Relaxed point defects in La4Ir (Pbcm)

Each is one defect in a periodic cell, named by the atoms that it adds and removes. Nearby atoms may have rearranged, and its site needn't be the most stable one. Unless it was free, the lattice is the bulk crystal's, which may come from another functional.

One La vacancy (Ir12La47), relaxed in PBEsol:
59
Lattice="6.4606 7.2731 0 6.4606 0 13.1958 25.8424 -7.2731 26.3916" pbc="T T T"
Ir 7.679 5.854 2.932
La 3.835 -0.262 3.387
Ir 5.28 2.249 3.689
La 9.036 5.515 6.603
La 5.935 -0.765 8.099
La 7.09 2.895 8.156
Ir 11.714 1.383 9.511
La 10.331 3.898 9.806
La 9.039 0.216 9.939
Ir 14.053 5.049 9.93
La 13.248 2.868 11.605
La 12.179 -0.681 11.677
La 12.289 6.512 11.711
La 16.667 1.799 13.234
La 15.381 5.192 13.194
La 12.196 4.348 14.706
La 18.715 4.377 14.716
La 13.215 0.773 14.777
Ir 14.069 -1.412 16.375
La 15.537 -3.873 16.48
La 16.738 -0.245 16.522
La 15.491 3.341 16.458
Ir 18.174 2.205 16.606
La 18.867 -2.874 18.284
La 13.601 0.742 18.343
La 19.996 0.774 18.301
La 18.857 4.442 18.283
La 22.027 -1.803 19.717
La 15.567 -1.867 19.83
La 23.358 1.814 19.829
La 16.849 1.88 19.809
La 20.073 2.871 21.246
La 20.038 -4.395 21.322
La 18.92 -0.92 21.327
Ir 24.656 1.397 22.947
La 23.247 -3.38 23.072
La 21.962 0.27 23.122
La 28.486 0.29 23.127
La 23.181 3.855 23.118
Ir 20.567 -2.199 23.401
La 26.476 -4.443 24.909
La 25.198 -0.772 24.888
La 26.287 2.809 24.89
La 23.268 -5.444 26.37
La 21.831 -1.756 26.384
La 28.363 -1.567 26.407
La 26.496 -6.402 27.829
La 25.242 -2.802 27.89
La 26.341 0.803 27.925
Ir 24.688 -5.026 29.63
La 28.46 -3.84 29.626
La 29.721 -0.207 29.633
Ir 27.053 -1.404 29.713
La 32.947 0.802 31.387
La 31.871 -2.729 31.462
La 29.771 -5.521 32.97
La 31.846 -0.8 34.507
Ir 31.173 -5.825 36.288
Ir 33.568 -2.206 36.491

One Ir vacancy (Ir11La48), relaxed in PBEsol:
59
Lattice="6.4606 7.2731 0 6.4606 0 13.1958 25.8424 -7.2731 26.3916" pbc="T T T"
Ir 7.66 5.849 3.243
Ir 5.226 2.248 3.339
La 9.043 5.46 6.575
La 5.889 -0.746 8.083
La 7.044 2.904 8.099
La 9.084 0.272 9.88
Ir 11.758 1.452 9.907
La 10.317 3.894 9.857
Ir 14.109 5.101 9.856
La 12.357 -0.745 11.678
La 13.506 2.909 11.69
La 12.349 6.526 11.665
La 16.787 1.818 13.189
La 10.333 1.869 13.195
La 15.481 5.452 13.221
La 13.441 0.797 14.715
La 18.774 4.359 14.705
La 12.282 4.46 14.697
La 15.515 -3.914 16.456
Ir 14.013 -1.436 16.459
La 10.305 -0.24 16.506
La 16.672 -0.248 16.518
Ir 18.236 2.136 16.535
La 15.533 3.383 16.482
La 18.928 -2.764 18.201
La 20.005 0.729 18.273
La 13.487 0.784 18.29
La 18.828 4.377 18.285
La 23.288 1.821 19.695
La 15.516 -1.781 19.801
La 16.825 1.788 19.776
La 21.991 -1.863 20.001
La 19.916 -4.365 21.319
La 18.806 -0.738 21.268
La 25.262 -0.738 21.334
La 19.974 2.865 21.301
La 23.238 -3.373 23.142
Ir 20.553 -2.175 23.097
La 22.008 0.272 23.093
La 28.451 0.273 23.053
La 23.226 3.914 23.116
Ir 24.679 1.459 23.156
La 26.395 -4.397 24.882
La 25.287 -0.729 24.94
La 26.437 2.88 24.915
La 28.43 -1.883 26.218
La 23.227 -5.527 26.406
La 21.954 -1.784 26.447
La 25.151 -2.907 27.857
La 26.413 -6.44 27.961
La 26.4 0.681 27.974
La 28.501 -3.838 29.645
La 29.711 -0.19 29.703
Ir 24.679 -5.022 29.864
La 31.715 -2.781 31.448
La 32.966 0.797 31.524
La 29.728 -5.4 32.951
Ir 31.132 -5.825 36.263
Ir 33.472 -2.177 36.322
